Relaxed structures: F-43m AlAs(110) on Fm-3m PbSe(100)

5 cells of AlAs(110) on 6 of PbSe(100), with [1-11] along [01-3]; the film is strained by +2.9% and −3.0% in the plane and −0.5% along its normal. The learned potential PET-MAD placed the film on the substrate, for up to three pairs of terminations. DFT then relaxed up to 6 Å on each side of the interface, with the rest of the substrate held and the rest of the film rigid, and the same atoms of each slab alone.

The strained slab of F-43m AlAs(110) alone (45 Al and 45 As atoms), relaxed in r2SCAN+rVV10:
90
Lattice="4.3452 8.6904 0 -8.6904 8.6904 0 0 0 30.24" pbc="T T F"
As -1.778 5.187 6.935
As 1.702 6.926 6.935
As -7.857 8.663 6.935
As -4.382 10.399 6.933
As -0.908 12.137 6.933
Al -4.056 5.396 7.632
Al -0.577 7.135 7.633
Al 2.901 8.874 7.634
Al -6.659 10.612 7.634
Al -3.185 12.349 7.632
Al -1.213 4.06 9.046
Al 2.264 5.798 9.046
Al -7.295 7.536 9.046
Al -3.82 9.274 9.045
Al -0.344 11.012 9.045
As 1.188 3.604 9.152
As -4.895 7.08 9.152
As -1.419 8.817 9.152
As 2.057 10.556 9.153
As -4.026 14.032 9.152
As -1.838 5.307 11.109
Al -4.243 5.772 11.149
As 1.639 7.046 11.109
Al -0.766 7.511 11.149
As -7.919 8.784 11.109
Al 2.711 9.249 11.149
As -4.443 10.522 11.108
Al -6.848 10.987 11.149
As -0.968 12.259 11.108
Al -3.373 12.726 11.149
As 1.194 3.591 13.123
Al -1.206 4.044 13.123
Al 2.27 5.782 13.123
As -4.889 7.068 13.123
Al -7.289 7.52 13.123
As -1.413 8.806 13.123
Al -3.813 9.258 13.123
As 2.063 10.544 13.123
Al -0.337 10.996 13.123
As -4.02 14.02 13.123
As -1.848 5.33 15.117
Al -4.248 5.782 15.118
As 1.629 7.068 15.117
Al -0.772 7.52 15.118
As -7.931 8.806 15.117
Al 2.705 9.258 15.118
As -4.455 10.544 15.117
Al -6.855 10.996 15.118
As -0.979 12.282 15.117
Al -3.379 12.734 15.118
As 1.194 3.591 17.112
Al -1.206 4.044 17.112
Al 2.27 5.782 17.112
As -4.889 7.068 17.112
Al -7.289 7.52 17.112
As -1.413 8.806 17.112
Al -3.813 9.258 17.112
As 2.063 10.544 17.112
Al -0.337 10.996 17.112
As -4.02 14.02 17.112
As -1.834 5.306 19.122
Al -4.239 5.77 19.086
As 1.643 7.044 19.122
Al -0.763 7.508 19.086
As -7.917 8.782 19.122
Al 2.713 9.246 19.086
As -4.441 10.52 19.122
Al -6.846 10.984 19.086
As -0.965 12.258 19.122
Al -3.37 12.722 19.086
As 1.188 3.602 21.079
As -4.895 7.078 21.079
As -1.419 8.816 21.079
As 2.057 10.555 21.079
As -4.026 14.031 21.079
Al -1.213 4.061 21.191
Al 2.263 5.799 21.191
Al -7.296 7.537 21.191
Al -3.82 9.275 21.191
Al -0.344 11.013 21.191
Al -4.051 5.395 22.6
Al -0.575 7.133 22.6
Al 2.901 8.871 22.6
Al -6.659 10.609 22.6
Al -3.182 12.348 22.6
As -1.776 5.189 23.296
As 1.7 6.926 23.296
As -7.859 8.665 23.296
As -4.383 10.403 23.296
As -0.907 12.141 23.296
